Relaxed point defects in AgBa4Ta3O12 (R-3)

Each is one defect in a periodic cell, named by the atoms that it adds and removes. Nearby atoms may have rearranged, and its site needn't be the most stable one. Unless it was free, the lattice is the bulk crystal's, which may come from another functional.

Ba in place of one O atom (Ag3Ba13O35Ta9, charge +2), loosely relaxed in r2SCAN:
60
Lattice="-8.7985 -5.0798 0 -8.7985 5.0798 0 -2.9328 -1.6933 -9.8563" pbc="T T T"
Ag -11.84 -6.659 -9.72
Ag -14.525 -1.872 -9.737
Ba -7.931 -1.362 -9.462
O -15.237 -3.995 -8.659
Ba -8.957 1.95 -8.692
O -5.184 -1.246 -8.625
Ba -14.451 1.249 -8.645
O -8.747 -3.508 -8.409
O -16.244 -0.87 -8.356
O -11.736 1.465 -8.43
Ba -11.798 -3.689 -8.264
O -10.223 -5.859 -8.218
O -12.966 -1.038 -8.209
O -10.091 -0.734 -8.168
Ta -5.79 -0.051 -7.313
Ta -17.53 0.036 -7.303
Ta -11.653 -0.023 -7.254
Ba -14.641 -1.685 -6.106
O -16.023 0.845 -6.114
O -13.136 0.836 -6.072
Ba -11.652 3.316 -6.097
O -13.182 -4.171 -6
O -10.209 -4.162 -6.023
O -17.556 -1.692 -6.023
O -11.624 -1.703 -5.961
Ba -8.717 -1.688 -6.017
O -5.743 -1.731 -5.973
O -10.223 0.895 -6.026
O -7.288 0.934 -6.018
Ta -11.68 -3.367 -4.875
Ta -14.593 1.704 -4.903
Ta -8.704 1.706 -4.937
O -2.881 0.013 -3.868
O -7.283 -2.631 -3.844
O -14.585 -0.012 -3.84
O -8.718 0.026 -3.805
O -13.152 2.467 -3.766
O -10.197 2.536 -3.781
O -13.095 -2.545 -3.717
O -10.22 -2.547 -3.708
Ba -17.513 0.047 -3.653
Ba -5.788 0.086 -3.666
O -7.339 2.575 -3.745
Ba -11.639 0.049 -3.55
Ta -8.692 -1.678 -2.494
Ta -2.904 -1.659 -2.529
Ta -14.579 -1.623 -2.457
O -7.069 -1.069 -1.713
O -4.284 -0.829 -1.602
O -1.51 -0.761 -1.6
O -15.951 -0.751 -1.479
O -13.195 -0.825 -1.488
O -8.726 -3.226 -1.427
O -9.962 -0.771 -1.437
O -11.631 1.9 -1.404
O -5.907 1.876 -1.411
Ba -8.842 2.172 -1.417
Ba -11.443 -3.241 -1.34
Ba -14.593 1.697 -1.13
Ag -7.798 -0.033 -0.071

Ba in place of one O atom (Ag3Ba13O35Ta9, charge +4), loosely relaxed in r2SCAN:
60
Lattice="-8.7985 -5.0798 0 -8.7985 5.0798 0 -2.9328 -1.6933 -9.8563" pbc="T T T"
Ag -11.832 -6.68 -9.833
Ag -8.925 -1.814 -9.72
O -7.334 -0.484 -9.007
Ba -8.947 1.775 -8.921
Ba -11.704 -3.445 -8.676
Ba -14.632 1.619 -8.749
O -11.614 1.474 -8.478
O -10.11 -5.815 -8.428
O -16.16 -0.769 -8.414
O -13.15 -0.784 -8.413
O -8.627 -3.443 -8.168
O -10.4 -0.982 -8.225
O -14.412 -3.444 -8.111
O -4.505 -0.781 -8.072
Ta -6.213 -0.051 -7.668
Ta -11.781 -0.074 -7.387
Ta -17.495 -0.041 -7.371
Ba -11.342 3.036 -6.459
O -6.161 -1.851 -6.323
Ba -8.793 -1.666 -6.193
Ba -14.703 -1.613 -6.196
O -10.649 -4.227 -6.107
O -17.535 -1.783 -6.115
O -7.252 0.727 -6.106
O -13.222 0.92 -6.112
O -11.876 -1.718 -6.01
O -10.142 0.772 -6.026
O -16.179 0.767 -5.913
Ba -4.604 -0.106 -5.41
Ta -5.908 -3.355 -4.967
Ta -8.743 1.65 -4.882
Ta -11.464 -3.118 -4.765
O -4.416 -2.243 -4.039
O -13.216 -2.797 -3.916
O -10.106 -2.298 -3.886
O -10.176 2.522 -3.869
O -7.277 2.571 -3.857
O -14.525 0.108 -3.829
O -7.234 -2.516 -3.718
O -8.671 0.096 -3.673
O -2.762 0.192 -3.684
Ba -17.553 -0.05 -3.621
Ba -11.721 0.142 -3.642
Ba -6.148 0.101 -2.87
Ta -14.707 -1.591 -2.534
Ta -2.91 -1.633 -2.518
Ta -8.775 -1.723 -2.384
O -9.088 -3.366 -1.603
O -13.16 -1.021 -1.65
O -11.849 1.8 -1.638
O -10.162 -0.829 -1.527
O -15.921 -0.6 -1.55
O -10.272 4.028 -1.483
O -4.217 -0.848 -1.429
Ba -11.762 -3.345 -1.305
O -6.133 2.023 -1.347
O -7.452 -1.182 -1.16
Ba -14.565 1.675 -1.125
Ba -8.985 1.707 -1.072
Ag -11.773 -0.144 -0.014

Ba in place of one O atom (Ag3Ba13O35Ta9, charge +3, atomic moments summing to 0.6 μB), loosely relaxed in r2SCAN:
60
Lattice="-8.7985 -5.0798 0 -8.7985 5.0798 0 -2.9328 -1.6933 -9.8563" pbc="T T T"
Ag -14.51 -1.82 -9.765
Ag -11.698 3.335 -9.847
Ag -11.111 -1.571 -9.581
Ba -8.078 -1.448 -9.543
O -15.195 -4.057 -8.67
Ba -14.334 1.355 -8.704
Ba -8.88 1.93 -8.729
Ba -11.769 -3.995 -8.44
O -8.906 -3.509 -8.373
O -4.808 -1.079 -8.421
O -16.14 -0.763 -8.361
O -11.706 1.487 -8.381
O -12.896 -1.021 -8.255
O -18.919 -0.879 -8.245
O -9.929 -0.547 -8.021
Ta -17.488 0.025 -7.313
Ta -11.595 0.004 -7.213
Ta -5.834 -0.049 -7.227
Ba -14.589 -1.68 -6.165
O -13.229 -4.188 -6.131
O -17.511 -1.721 -6.06
O -13.206 0.838 -6.119
O -7.384 0.834 -6.093
Ba -11.673 3.333 -6.124
O -10.298 -4.245 -6.045
O -7.313 -4.193 -6.036
O -11.613 -1.701 -5.971
Ba -8.73 -1.733 -5.98
O -5.842 -1.72 -5.981
O -10.32 0.942 -5.896
Ta -8.721 1.726 -4.957
Ta -11.631 -3.36 -4.873
Ta -14.585 1.693 -4.9
O -14.601 0.002 -3.862
O -13.108 -2.529 -3.788
O -8.725 0.042 -3.773
O -2.976 0.034 -3.846
O -13.106 2.44 -3.844
O -7.299 2.526 -3.815
O -10.144 2.622 -3.781
O -10.215 -2.626 -3.745
O -7.205 -2.546 -3.712
Ba -8.711 -5.016 -3.641
Ba -11.631 0.045 -3.565
Ba -5.804 0.072 -3.631
Ta -2.901 -1.673 -2.537
Ta -14.545 -1.625 -2.508
Ta -8.637 -1.617 -2.417
O -4.408 -1.042 -1.622
O -15.983 -0.811 -1.57
Ba -8.777 2.11 -1.551
O -10.138 -0.911 -1.541
O -13.234 -0.78 -1.493
O -1.609 -0.716 -1.538
O -11.549 1.865 -1.457
O -5.824 1.875 -1.469
O -8.648 -3.192 -1.376
O -7.265 -0.767 -1.439
Ba -11.448 -3.233 -1.321
Ba -14.575 1.682 -1.146

Ba in place of one Ag atom (Ag2Ba13O36Ta9, charge +1), loosely relaxed in r2SCAN:
60
Lattice="-8.7985 -5.0798 0 -8.7985 5.0798 0 -2.9328 -1.6933 -9.8563" pbc="T T T"
Ag -14.663 -1.707 -9.848
Ba -11.738 -3.259 -8.678
Ba -14.777 1.627 -8.654
Ba -8.673 1.622 -8.666
O -14.476 -3.549 -8.376
O -16.367 -0.931 -8.394
O -13.165 -0.583 -8.385
O -8.62 -3.468 -8.326
O -10.449 -0.977 -8.341
O -7.357 -0.646 -8.301
O -10.351 -5.562 -8.231
O -4.681 -1.103 -8.233
O -11.35 1.579 -8.238
Ta -8.797 -5.051 -7.329
Ta -11.706 -0.015 -7.32
Ta -5.887 -0.015 -7.301
Ba -14.663 -1.691 -6.244
Ba -8.798 -1.695 -6.203
O -13.119 -4.295 -6.064
O -17.673 -1.738 -6.079
O -11.852 -1.736 -6.085
Ba -2.937 -1.69 -6.143
O -16.059 0.797 -6.069
O -13.185 0.981 -6.096
O -7.309 0.951 -6.051
O -10.21 -4.132 -5.982
O -5.998 -1.685 -5.961
O -10.172 0.71 -5.999
Ta -11.723 -3.387 -4.93
Ta -14.664 1.692 -4.933
Ta -8.805 1.692 -4.93
O -10.355 -2.408 -3.858
O -14.53 -0.004 -3.896
O -10.319 2.437 -3.879
O -7.344 -2.675 -3.762
O -13.221 -2.64 -3.813
O -4.471 -2.493 -3.789
O -8.673 0.043 -3.776
O -2.859 0.045 -3.782
O -7.41 2.604 -3.797
Ba -17.594 -0.005 -3.716
Ba -11.726 0 -3.656
Ba -5.866 0.001 -3.618
Ta -14.641 -1.681 -2.558
Ta -8.821 -1.679 -2.539
Ta -11.732 3.356 -2.533
O -9.171 -3.268 -1.61
O -13.172 -1.046 -1.56
O -15.848 -0.59 -1.63
O -10.179 3.874 -1.632
O -7.362 -1.106 -1.477
O -4.164 -0.761 -1.471
O -10.081 -0.713 -1.525
O -11.909 1.779 -1.527
O -6.052 1.856 -1.483
Ba -11.852 -3.317 -1.201
Ba -5.757 -3.324 -1.2
Ba -8.788 1.563 -1.192
Ag -5.86 0.008 -0.012
Ba -8.798 5.075 -0.002

Ta in place of one O atom (Ag3Ba12O35Ta10, charge +1), loosely relaxed in r2SCAN:
60
Lattice="-8.7985 -5.0798 0 -8.7985 5.0798 0 -2.9328 -1.6933 -9.8563" pbc="T T T"
Ag -9.207 -1.896 -9.803
Ag -14.708 -1.753 -9.828
Ag -3.056 -1.641 -9.842
Ta -6.869 -0.61 -9.467
O -15.004 -3.876 -8.843
Ba -12.013 -3.535 -8.739
O -4.925 -0.961 -8.638
Ba -14.675 1.448 -8.59
Ba -9.012 1.786 -8.619
O -8.795 -3.573 -8.387
O -11.883 1.537 -8.355
O -16.342 -0.955 -8.317
O -10.448 -0.818 -8.346
O -10.329 -5.871 -8.213
O -13.202 -0.931 -8.193
Ta -8.85 -5.108 -7.321
Ta -11.794 -0.031 -7.316
Ta -6.141 -0.17 -7.232
Ba -8.868 -1.732 -6.273
O -13.029 -4.155 -6.248
Ba -3.02 -1.706 -6.176
Ba -14.725 -1.729 -6.143
O -16.056 0.835 -6.09
O -10.236 0.916 -6.091
O -10.213 -4.201 -5.992
O -5.839 -1.769 -5.986
O -11.692 -1.663 -5.982
O -7.376 0.955 -6.044
O -17.588 -1.668 -5.937
O -13.169 0.87 -5.944
Ta -11.735 -3.383 -5.043
Ta -14.673 1.654 -4.885
Ta -8.853 1.721 -4.896
O -7.322 -2.579 -3.865
O -10.179 -2.488 -3.857
O -8.771 0.024 -3.889
O -13.169 -2.605 -3.826
O -14.725 -0.013 -3.778
O -2.961 0.064 -3.789
O -10.302 2.485 -3.783
Ba -11.703 0.108 -3.654
Ba -5.79 0.054 -3.746
O -4.48 -2.495 -3.601
Ba -17.533 0.009 -3.647
O -7.34 2.468 -3.613
Ta -8.655 -1.61 -2.606
Ta -14.615 -1.722 -2.408
Ta -2.935 -1.588 -2.388
Ba -11.415 -3.035 -1.752
O -7.161 -0.835 -1.777
O -13.186 -0.736 -1.699
O -10.131 4.124 -1.682
O -8.668 -3.158 -1.49
O -9.962 -0.751 -1.508
O -11.719 1.916 -1.364
O -15.918 -0.897 -1.344
O -3.962 -0.582 -1.077
Ba -14.657 1.621 -1.147
Ba -8.872 1.761 -1.145
O -5.473 1.917 -1.148

Ta in place of one O atom (Ag3Ba12O35Ta10, charge +3), loosely relaxed in r2SCAN:
60
Lattice="-8.7985 -5.0798 0 -8.7985 5.0798 0 -2.9328 -1.6933 -9.8563" pbc="T T T"
Ag -11.918 -6.632 -9.803
Ag -9.24 -1.909 -9.754
Ag -14.664 -1.849 -9.81
Ta -6.989 -0.659 -9.521
O -15.208 -3.937 -8.776
Ba -11.821 -3.419 -8.678
O -5.201 -1.135 -8.738
Ba -14.716 1.348 -8.595
Ba -9.097 1.82 -8.597
O -8.858 -3.592 -8.332
O -16.343 -0.95 -8.341
O -10.45 -0.757 -8.319
O -11.92 1.572 -8.337
O -10.326 -5.913 -8.234
O -13.2 -0.908 -8.237
Ta -17.656 -0.066 -7.313
Ta -11.818 -0.003 -7.309
Ta -6.019 -0.084 -7.148
O -13.097 -4.178 -6.417
Ba -8.863 -1.729 -6.258
Ba -14.719 -1.704 -6.138
O -5.86 -1.697 -6.058
O -16.051 0.835 -6.076
O -10.232 0.923 -6.056
O -7.336 0.858 -6.081
Ba -11.777 3.353 -6.132
O -10.272 -4.27 -6.012
O -11.75 -1.693 -6.029
O -17.557 -1.713 -5.95
O -13.193 0.883 -5.946
Ta -11.698 -3.366 -5.021
Ta -14.671 1.637 -4.858
Ta -8.853 1.724 -4.851
O -10.247 -2.531 -3.948
O -7.335 -2.529 -3.922
O -8.745 0.002 -3.902
O -13.181 -2.618 -3.835
O -14.722 0.015 -3.757
O -2.993 0.045 -3.826
O -10.265 2.493 -3.758
O -4.501 -2.484 -3.658
Ba -11.683 0.125 -3.651
Ba -5.763 0.06 -3.683
O -7.313 2.438 -3.652
Ba -17.509 0.007 -3.647
Ta -8.583 -1.584 -2.597
Ta -14.556 -1.716 -2.404
Ta -2.9 -1.546 -2.39
Ba -11.29 -2.972 -1.714
O -7.125 -0.862 -1.726
O -13.172 -0.691 -1.702
O -10.111 4.153 -1.676
O -8.634 -3.18 -1.551
O -9.925 -0.728 -1.531
O -11.772 1.963 -1.369
O -15.912 -0.998 -1.342
O -3.892 -0.48 -1.088
Ba -14.635 1.595 -1.111
Ba -8.883 1.8 -1.102
O -5.301 1.953 -1.095

Ta in place of one O atom (Ag3Ba12O35Ta10, charge +5), loosely relaxed in r2SCAN:
60
Lattice="-8.7985 -5.0798 0 -8.7985 5.0798 0 -2.9328 -1.6933 -9.8563" pbc="T T T"
Ag -11.88 -6.643 -9.772
Ag -14.639 -1.842 -9.784
Ta -7.226 -0.787 -9.808
Ag -9.457 -1.997 -9.632
O -15.536 -4.204 -8.815
O -5.535 -1.181 -8.828
Ba -11.795 -3.428 -8.599
Ba -14.694 1.305 -8.605
Ba -9.151 1.882 -8.608
O -10.326 -5.826 -8.254
O -8.731 -3.564 -8.27
O -16.328 -0.967 -8.316
O -13.133 -0.933 -8.269
O -10.367 -0.638 -8.25
O -11.951 1.6 -8.303
Ta -17.63 -0.064 -7.29
Ta -11.814 0.023 -7.283
Ta -5.993 -0.074 -7.171
O -13.257 -4.271 -6.532
Ba -8.845 -1.709 -6.212
O -5.879 -1.695 -6.161
O -11.758 -1.755 -6.069
Ba -14.699 -1.687 -6.12
O -7.334 0.825 -6.147
Ba -11.735 3.356 -6.118
O -10.319 -4.235 -6.039
O -17.581 -1.714 -5.955
O -16.051 0.808 -6.019
O -10.257 0.927 -5.986
O -13.206 0.853 -5.946
Ta -11.596 -3.301 -4.913
Ta -14.649 1.646 -4.855
Ta -8.832 1.736 -4.853
O -10.217 -2.494 -3.909
O -7.292 -2.486 -3.927
O -8.697 0.027 -3.881
O -13.156 -2.591 -3.838
O -2.969 0.064 -3.827
O -4.458 -2.465 -3.732
O -14.663 0.038 -3.717
Ba -5.708 0.102 -3.676
O -10.228 2.535 -3.719
O -7.289 2.469 -3.724
Ba -17.469 0.012 -3.612
Ba -11.655 0.128 -3.611
Ta -8.497 -1.539 -2.56
Ta -14.536 -1.653 -2.459
Ta -2.834 -1.585 -2.453
O -7.036 -0.821 -1.718
Ba -11.136 -2.968 -1.603
O -13.135 -0.781 -1.612
O -10.177 4.246 -1.601
O -8.541 -3.155 -1.54
O -9.855 -0.711 -1.491
O -15.908 -0.999 -1.39
O -11.764 1.96 -1.403
O -4.045 -0.578 -1.191
O -5.444 1.862 -1.209
Ba -14.593 1.633 -1.084
Ba -8.836 1.828 -1.092

Ta in place of one O atom (Ag3Ba12O35Ta10, charge -1), loosely relaxed in r2SCAN:
60
Lattice="-8.7985 -5.0798 0 -8.7985 5.0798 0 -2.9328 -1.6933 -9.8563" pbc="T T T"
Ag -8.729 -1.626 -9.718
Ba -11.703 -3.389 -8.809
Ba -14.702 1.652 -8.743
Ba -8.791 1.693 -8.703
O -14.546 -3.536 -8.633
O -4.657 -1.082 -8.577
O -8.656 -3.541 -8.437
O -10.52 -0.985 -8.435
O -16.279 -0.941 -8.374
O -13.203 -0.585 -8.37
O -11.52 1.578 -8.417
O -10.214 -5.785 -8.344
O -7.543 -0.666 -8.048
Ta -5.814 0.001 -7.581
Ta -17.581 0.007 -7.358
Ta -11.716 0.003 -7.376
Ba -14.63 -1.608 -6.312
Ba -11.65 3.342 -6.312
O -7.167 -4.104 -6.18
O -10.008 0.827 -6.183
O -10.117 -4.165 -6.068
Ba -8.793 -1.7 -6.119
O -11.728 -1.597 -6.069
O -17.537 -1.655 -5.996
O -13.083 0.961 -6.024
O -5.666 -1.599 -5.906
O -7.077 1.079 -5.9
Ta -4.992 0.481 -5.163
Ta -11.696 -3.359 -5.13
Ta -5.838 -3.341 -4.919
Ta -8.728 1.68 -4.918
O -3.087 -0.099 -3.969
O -14.66 -0.036 -3.951
O -13.431 -2.752 -3.94
O -10.321 2.441 -3.926
O -7.368 -2.621 -3.781
O -8.739 0.003 -3.796
O -10.393 -2.492 -3.656
Ba -17.579 -0.006 -3.693
Ba -11.684 0.026 -3.696
O -13.31 2.449 -3.62
O -7.502 2.545 -3.587
Ba -6.182 -0.097 -2.86
Ta -14.67 -1.668 -2.58
Ta -2.936 -1.684 -2.589
Ta -8.923 -1.815 -2.479
O -13.114 -0.993 -1.769
O -10.227 4.123 -1.737
O -15.859 -0.615 -1.557
O -9.152 -3.362 -1.467
O -10.027 -0.698 -1.459
O -11.683 1.839 -1.496
O -4.143 -0.808 -1.383
Ba -11.778 -3.392 -1.269
O -5.955 1.963 -1.304
O -7.441 -1.378 -1.249
Ba -14.553 1.622 -1.093
Ba -8.921 1.783 -1.102
Ag -11.799 0.012 -0.077
Ag -8.742 5.02 -0.058

Ta in place of one O atom (Ag3Ba12O35Ta10, charge +2, atomic moments summing to 0.7 μB), loosely relaxed in r2SCAN:
60
Lattice="-8.7985 -5.0798 0 -8.7985 5.0798 0 -2.9328 -1.6933 -9.8563" pbc="T T T"
Ag -9.254 -1.921 -9.787
Ag -14.697 -1.787 -9.822
Ag -3.076 -1.604 -9.825
Ta -6.949 -0.635 -9.48
O -15.081 -3.902 -8.811
Ba -11.952 -3.491 -8.717
O -5.064 -1.052 -8.705
Ba -14.691 1.406 -8.595
Ba -9.046 1.808 -8.61
O -8.797 -3.571 -8.364
O -16.339 -0.952 -8.319
O -10.422 -0.778 -8.326
O -11.894 1.553 -8.348
O -10.329 -5.876 -8.225
O -13.184 -0.931 -8.218
Ta -17.652 -0.037 -7.319
Ta -11.797 -0.019 -7.315
Ta -6.101 -0.137 -7.201
O -13.048 -4.158 -6.29
Ba -8.876 -1.737 -6.253
Ba -2.997 -1.715 -6.151
Ba -14.719 -1.716 -6.139
O -16.047 0.837 -6.082
O -10.234 0.929 -6.075
O -7.351 0.927 -6.072
O -10.23 -4.222 -5.996
O -11.707 -1.672 -5.995
O -5.82 -1.738 -6.021
O -17.575 -1.682 -5.942
O -13.173 0.871 -5.948
Ta -11.729 -3.381 -5.038
Ta -14.671 1.648 -4.878
Ta -8.854 1.724 -4.879
O -7.318 -2.555 -3.89
O -10.198 -2.502 -3.881
O -8.755 0.016 -3.905
O -13.167 -2.611 -3.822
O -14.716 0.004 -3.769
O -2.969 0.058 -3.802
O -10.276 2.487 -3.768
Ba -5.781 0.054 -3.732
O -4.477 -2.489 -3.624
Ba -17.526 0.011 -3.644
Ba -11.697 0.102 -3.649
O -7.321 2.458 -3.631
Ta -8.64 -1.603 -2.61
Ta -14.59 -1.727 -2.402
Ta -2.931 -1.57 -2.383
O -7.16 -0.829 -1.772
Ba -11.364 -3.037 -1.743
O -13.181 -0.725 -1.695
O -10.135 4.147 -1.676
O -8.65 -3.163 -1.511
O -9.958 -0.751 -1.521
O -11.735 1.934 -1.363
O -15.919 -0.937 -1.348
O -3.959 -0.547 -1.083
Ba -14.652 1.612 -1.144
Ba -8.88 1.777 -1.133
O -5.415 1.923 -1.117

Ta in place of one O atom (Ag3Ba12O35Ta10, charge +4, atomic moments summing to 0.7 μB), loosely relaxed in r2SCAN:
60
Lattice="-8.7985 -5.0798 0 -8.7985 5.0798 0 -2.9328 -1.6933 -9.8563" pbc="T T T"
Ag -14.619 -1.845 -9.769
Ag -11.902 -6.603 -9.741
Ag -9.619 -1.973 -9.695
O -5.624 -1.226 -8.845
O -6.843 0.814 -8.84
Ba -14.689 1.287 -8.617
Ba -9.163 1.896 -8.632
Ba -11.803 -3.456 -8.446
O -8.778 -3.555 -8.303
O -16.342 -0.96 -8.34
O -13.116 -0.954 -8.255
O -11.953 1.599 -8.31
O -10.337 -5.838 -8.218
O -10.323 -0.633 -8.209
Ta -5.967 -0.055 -7.274
Ta -17.615 -0.041 -7.294
Ta -11.804 0.028 -7.278
O -13.254 -4.273 -6.309
Ba -8.789 -1.684 -6.233
O -5.786 -1.734 -6.161
O -11.734 -1.755 -6.055
Ba -14.684 -1.678 -6.109
O -16.047 0.806 -6.058
O -7.321 0.921 -6.15
Ba -11.717 3.374 -6.082
O -10.3 -4.219 -6.016
O -17.594 -1.688 -5.95
O -10.261 0.939 -5.989
O -13.186 0.819 -5.938
Ta -5.836 -3.363 -4.908
Ta -11.619 -3.312 -4.899
Ta -8.768 1.717 -4.901
O -7.315 -2.514 -3.959
O -10.223 -2.491 -3.874
O -8.69 0.024 -3.886
O -13.143 -2.562 -3.808
O -2.944 0.062 -3.79
O -4.461 -2.484 -3.726
O -14.659 0.032 -3.739
Ba -5.704 0.113 -3.719
O -10.222 2.544 -3.724
O -7.293 2.485 -3.713
Ba -17.465 0.02 -3.614
Ba -11.64 0.132 -3.604
Ta -8.509 -1.563 -2.57
Ta -14.537 -1.602 -2.475
Ta -2.802 -1.598 -2.467
O -6.979 -0.918 -1.776
O -13.132 -0.778 -1.582
O -10.183 4.248 -1.566
O -8.541 -3.179 -1.549
Ba -11.155 -2.945 -1.532
O -9.824 -0.697 -1.482
O -15.911 -0.973 -1.382
O -11.73 1.943 -1.408
O -4.083 -0.654 -1.219
O -5.49 1.849 -1.25
Ba -14.574 1.68 -1.111
Ba -8.817 1.85 -1.135
Ta -4.373 0.835 -0.023

Ta in place of one O atom (Ag3Ba12O35Ta10, charge +6, atomic moments summing to 0.8 μB), loosely relaxed in r2SCAN:
60
Lattice="-8.7985 -5.0798 0 -8.7985 5.0798 0 -2.9328 -1.6933 -9.8563" pbc="T T T"
Ag -11.818 -6.686 -9.807
Ag -14.595 -1.809 -9.797
Ta -7.481 -1.016 -9.813
Ag -9.971 -1.686 -9.707
O -5.822 -1.356 -8.781
O -6.958 0.667 -8.828
Ba -9.112 2.005 -8.673
Ba -11.797 -3.563 -8.582
Ba -14.555 1.202 -8.65
O -10.239 -5.722 -8.294
O -8.595 -3.424 -8.346
O -12.895 -0.986 -8.333
O -16.259 -0.903 -8.312
O -11.84 1.605 -8.317
O -10.019 -0.504 -8.066
Ta -8.747 -5.003 -7.33
Ta -11.695 0.038 -7.275
Ta -6.054 -0.109 -7.18
O -13.311 -4.292 -6.633
Ba -14.646 -1.681 -6.143
Ba -8.806 -1.73 -6.083
O -5.889 -1.69 -6.11
O -7.357 0.809 -6.13
Ba -11.689 3.402 -6.132
O -10.269 -4.181 -6.042
O -17.562 -1.709 -5.989
O -11.681 -1.727 -6.035
O -16.044 0.834 -6.012
O -13.181 0.84 -6.006
O -10.277 0.951 -5.914
Ta -11.554 -3.274 -4.87
Ta -14.617 1.65 -4.857
Ta -8.809 1.764 -4.876
O -7.254 -2.529 -3.85
O -2.986 0.072 -3.871
O -13.134 -2.587 -3.846
O -10.2 -2.509 -3.8
O -4.422 -2.473 -3.77
O -8.691 0.049 -3.803
O -14.615 0.02 -3.743
Ba -5.755 0.085 -3.661
O -7.272 2.48 -3.74
O -10.201 2.593 -3.712
Ba -17.455 0.025 -3.608
Ba -11.644 0.116 -3.578
Ta -14.535 -1.644 -2.479
Ta -8.544 -1.57 -2.503
Ta -2.86 -1.583 -2.52
O -7.023 -0.927 -1.633
O -13.153 -0.827 -1.555
O -1.485 -0.747 -1.596
O -8.608 -3.182 -1.486
Ba -11.246 -3.057 -1.481
O -11.728 1.957 -1.458
O -15.934 -1.015 -1.427
O -9.896 -0.764 -1.442
O -4.169 -0.674 -1.255
O -5.472 1.789 -1.265
Ba -8.93 1.924 -1.246
Ba -14.572 1.71 -1.108

Ta in place of one Ag atom (Ag2Ba12O36Ta10, charge +4), loosely relaxed in r2SCAN:
60
Lattice="-8.7985 -5.0798 0 -8.7985 5.0798 0 -2.9328 -1.6933 -9.8563" pbc="T T T"
Ag -14.589 -1.72 -9.839
Ag -8.734 -1.725 -9.833
Ta -11.667 3.351 -9.814
Ba -11.708 -3.325 -8.666
O -19.154 -0.902 -8.682
Ba -8.69 1.64 -8.689
O -11.773 1.791 -8.661
O -4.35 -0.853 -8.614
Ba -14.691 1.641 -8.639
O -16.357 -0.836 -8.46
O -14.608 -3.552 -8.378
O -8.992 -3.573 -8.403
O -13.107 -0.661 -8.364
O -10.363 -0.623 -8.413
O -7.14 -0.873 -8.348
Ta -5.813 -0.025 -7.351
Ta -17.553 0.004 -7.315
Ta -11.717 -0.034 -7.286
O -7.386 -4.256 -6.166
Ba -14.662 -1.71 -6.248
Ba -8.771 -1.696 -6.233
O -10.381 -4.26 -6.115
O -13.159 -4.241 -6.06
O -17.668 -1.733 -6.132
O -5.812 -1.732 -6.065
O -11.723 -1.643 -6.104
O -7.324 0.841 -6.092
O -13.228 0.924 -6.09
O -10.283 0.936 -6.076
Ba -11.702 3.381 -6.14
Ta -11.714 -3.428 -4.914
Ta -14.593 1.725 -4.87
Ta -8.789 1.67 -4.916
O -10.274 -2.608 -3.832
O -7.343 -2.589 -3.83
O -13.234 -2.504 -3.768
O -14.746 0.038 -3.817
O -8.816 0.014 -3.806
O -2.899 0.067 -3.77
O -13.211 2.509 -3.756
O -10.211 2.588 -3.772
O -7.399 2.58 -3.815
Ba -17.563 -0.014 -3.713
Ba -11.696 0.002 -3.581
Ba -5.87 -0.012 -3.594
Ta -8.787 -1.803 -2.476
Ta -14.665 -1.688 -2.537
Ta -11.613 3.431 -2.416
O -10.202 -1.032 -1.538
O -7.452 -0.967 -1.496
O -13.417 -0.812 -1.484
O -4.239 -0.85 -1.52
O -5.978 1.871 -1.476
O -11.638 1.857 -1.447
O -8.805 -3.433 -1.298
O -16.232 -0.812 -1.252
O -1.451 -0.78 -1.275
Ba -11.816 -3.338 -1.121
Ba -8.751 1.55 -1.121
Ba -14.527 1.748 -1.109

Ta in place of one Ba atom (Ag3Ba11O36Ta10, charge +3), loosely relaxed in r2SCAN:
60
Lattice="-8.7985 -5.0798 0 -8.7985 5.0798 0 -2.9328 -1.6933 -9.8563" pbc="T T T"
Ag -8.792 -1.801 -9.781
Ag -3.027 -1.663 -9.787
Ag -14.581 -1.588 -9.788
Ba -8.784 1.687 -8.851
Ba -11.748 -3.383 -8.689
O -10.007 -5.379 -8.569
O -14.36 -3.889 -8.593
O -10.882 -0.879 -8.598
O -7.653 -3.583 -8.372
O -13.602 0.248 -8.376
O -5.135 -1.741 -8.349
O -16.252 -1.202 -8.292
O -7.599 -0.58 -8.271
O -11.349 1.781 -8.272
Ta -5.87 -3.388 -7.679
Ta -17.428 -0.112 -7.33
Ta -6.05 -0.1 -7.348
Ta -11.725 0.208 -7.346
O -13.131 -4.377 -6.195
O -10.155 -4.092 -6.172
Ba -14.615 -1.804 -6.188
O -11.891 -1.673 -6.179
Ba -8.909 -1.681 -6.158
Ba -2.879 -1.596 -6.191
O -6.132 -1.903 -6.121
O -17.685 -1.664 -6.119
O -15.841 0.733 -6.126
O -10.235 0.737 -6.11
O -7.261 0.902 -6.107
O -13.26 1.15 -6.136
Ta -11.734 -3.388 -4.971
Ta -8.8 1.685 -4.885
Ta -5.872 -3.384 -4.676
O -13.208 -2.641 -3.893
O -10.345 -2.489 -3.858
O -2.853 0.038 -3.922
O -10.262 2.481 -3.919
O -7.393 2.583 -3.887
O -4.452 -2.455 -3.843
O -14.554 0.009 -3.801
O -8.736 0.046 -3.837
O -7.368 -2.643 -3.748
Ba -8.823 -5.07 -3.602
Ba -11.701 -0.051 -3.604
Ba -5.886 0.031 -3.603
Ta -14.657 -1.72 -2.478
Ta -2.92 -1.664 -2.49
Ta -8.833 -1.697 -2.402
O -4.305 -0.815 -1.602
O -11.772 1.764 -1.641
O -10.266 4.164 -1.618
O -13.219 -1.031 -1.507
O -7.36 -1.05 -1.451
O -15.985 -0.821 -1.521
O -5.986 1.762 -1.52
O -9.011 -3.274 -1.428
O -10.115 -0.74 -1.447
Ba -11.792 -3.496 -1.16
Ba -8.883 1.803 -1.134
Ba -14.493 1.725 -1.039
